Relaxed structures: YHOS

In YHOS, one Y atom in 8 was replaced by Mg or Zr. All runs used one cell of 32 atoms, in which the atoms and the lattice relaxed.

Mg substituting for Y in YHOS (P21/m), 1 in 8, relaxed in r2SCAN:
32
Lattice="-2.8648 3.8616 -5.8953 2.8648 3.8616 5.8953 7.9657 0 -5.7758" pbc="T T T"
S 5.163 4.789 -7.96
Y 2.488 4.83 -7.487
H 6.211 2.896 -6.471
H 0.848 2.896 -6.412
O 1.815 2.896 -6.352
O 7.174 2.896 -6.372
H 6.261 6.758 -6.429
O 7.224 6.758 -6.317
O 3.34 4.838 -5.296
H 4.305 4.864 -5.205
Mg 7.958 2.896 -4.424
Y 2.691 2.896 -4.173
Y 8.065 6.758 -4.145
S -0.021 2.896 -3.725
S 5.475 2.896 -3.63
S 5.369 6.758 -3.629
S 2.615 0.97 -2.136
S 2.615 4.823 -2.136
S 8.028 4.865 -2.065
Y -0.075 0.978 -1.649
Y -0.075 4.814 -1.649
Y 5.353 4.824 -1.592
H 3.685 2.896 -0.546
O 4.651 2.896 -0.462
O 0.691 1.049 0.569
O 0.691 4.744 0.569
O 6.205 4.816 0.6
H 1.641 1.134 0.743
H 1.641 4.658 0.743
H 7.17 4.79 0.69
Y 5.474 2.896 1.736
S 2.777 2.896 2.198

Mg substituting for Y in YHOS (P21/m), 1 in 8, relaxed in PBEsol:
32
Lattice="-2.8136 3.8002 -5.8364 2.8136 3.8002 5.8364 7.9194 0 -5.7648" pbc="T T T"
S 5.156 4.778 -7.975
Y 2.515 4.756 -7.435
H 6.122 2.85 -6.47
H 0.824 2.85 -6.425
O 1.801 2.85 -6.308
O 7.094 2.85 -6.335
O 7.157 6.65 -6.293
O 3.361 4.761 -5.275
H 4.333 4.782 -5.119
Mg 7.892 2.85 -4.358
Y 2.665 2.85 -4.156
Y 8.007 6.65 -4.156
S -0.015 2.85 -3.672
S 5.391 2.85 -3.621
S 5.341 6.65 -3.611
S 2.608 0.952 -2.138
S 2.608 4.748 -2.138
S 7.97 4.723 -2.139
Y -0.059 0.967 -1.62
Y -0.059 4.733 -1.62
Y 5.329 4.745 -1.599
H 3.615 2.85 -0.616
H 9.004 2.85 -0.647
O 4.589 2.85 -0.477
O 0.719 1.026 0.551
O 0.719 4.674 0.551
O 6.175 4.74 0.561
H 7.146 4.718 0.718
H 1.671 1.14 0.777
H 1.671 4.56 0.777
Y 5.412 2.85 1.69
S 2.759 2.85 2.176

Zr substituting for Y in YHOS (P21/m), 1 in 8, spin-polarized, relaxed in r2SCAN:
32
Lattice="-2.8597 3.8928 -5.7906 2.8597 3.8928 5.7906 8.0176 0 -5.7034" pbc="T T T"
S 5.201 4.926 -7.881
Y 2.505 4.868 -7.427
H 0.86 2.92 -6.372
O 1.825 2.92 -6.285
H 6.326 6.812 -6.297
O 7.274 2.92 -6.178
O 7.293 6.812 -6.224
H 6.306 2.92 -6.142
O 3.337 4.875 -5.242
H 4.299 4.902 -5.134
Y 2.676 2.92 -4.116
Y 8.091 6.812 -4.053
Zr 8.119 2.92 -4.03
S -0.045 2.92 -3.652
S 5.446 2.92 -3.633
S 5.392 6.812 -3.634
S 2.606 0.965 -2.11
S 8.061 4.806 -2.09
S 2.606 4.874 -2.11
Y -0.083 0.983 -1.641
Y -0.083 4.856 -1.641
Y 5.365 4.864 -1.637
H 3.698 2.92 -0.614
O 4.662 2.92 -0.51
O 0.758 1.038 0.545
O 0.758 4.801 0.545
O 6.196 4.857 0.548
H 1.721 1.019 0.654
H 1.721 4.821 0.654
H 7.159 4.831 0.656
Y 5.477 2.92 1.672
S 2.758 2.92 2.123

Zr substituting for Y in YHOS (P21/m), 1 in 8, spin-polarized, relaxed in PBEsol:
32
Lattice="-2.8214 3.8384 -5.7061 2.8214 3.8384 5.7061 7.9551 0 -5.6423" pbc="T T T"
S 5.185 4.876 -7.789
Y 2.511 4.794 -7.337
H 0.823 2.879 -6.332
O 1.799 2.879 -6.212
H 6.253 6.717 -6.24
O 7.234 6.717 -6.152
H 6.195 2.879 -6.073
O 7.176 2.879 -6.093
O 3.339 4.806 -5.181
H 4.31 4.855 -5.034
Y 2.649 2.879 -4.069
Zr 8.018 2.879 -3.991
Y 8.019 6.717 -4
S -0.044 2.879 -3.617
S 5.418 2.879 -3.632
S 5.341 6.717 -3.623
S 2.597 0.951 -2.079
S 8.007 4.72 -2.083
S 2.597 4.806 -2.079
Y -0.061 0.97 -1.621
Y -0.061 4.788 -1.621
Y 5.333 4.802 -1.631
H 3.63 2.879 -0.678
O 4.604 2.879 -0.532
O 6.16 4.79 0.526
O 0.765 1.053 0.559
O 0.765 4.705 0.559
H 1.74 1.028 0.698
H 1.74 4.729 0.698
H 7.132 4.741 0.672
Y 5.404 2.879 1.634
S 2.706 2.879 2.076
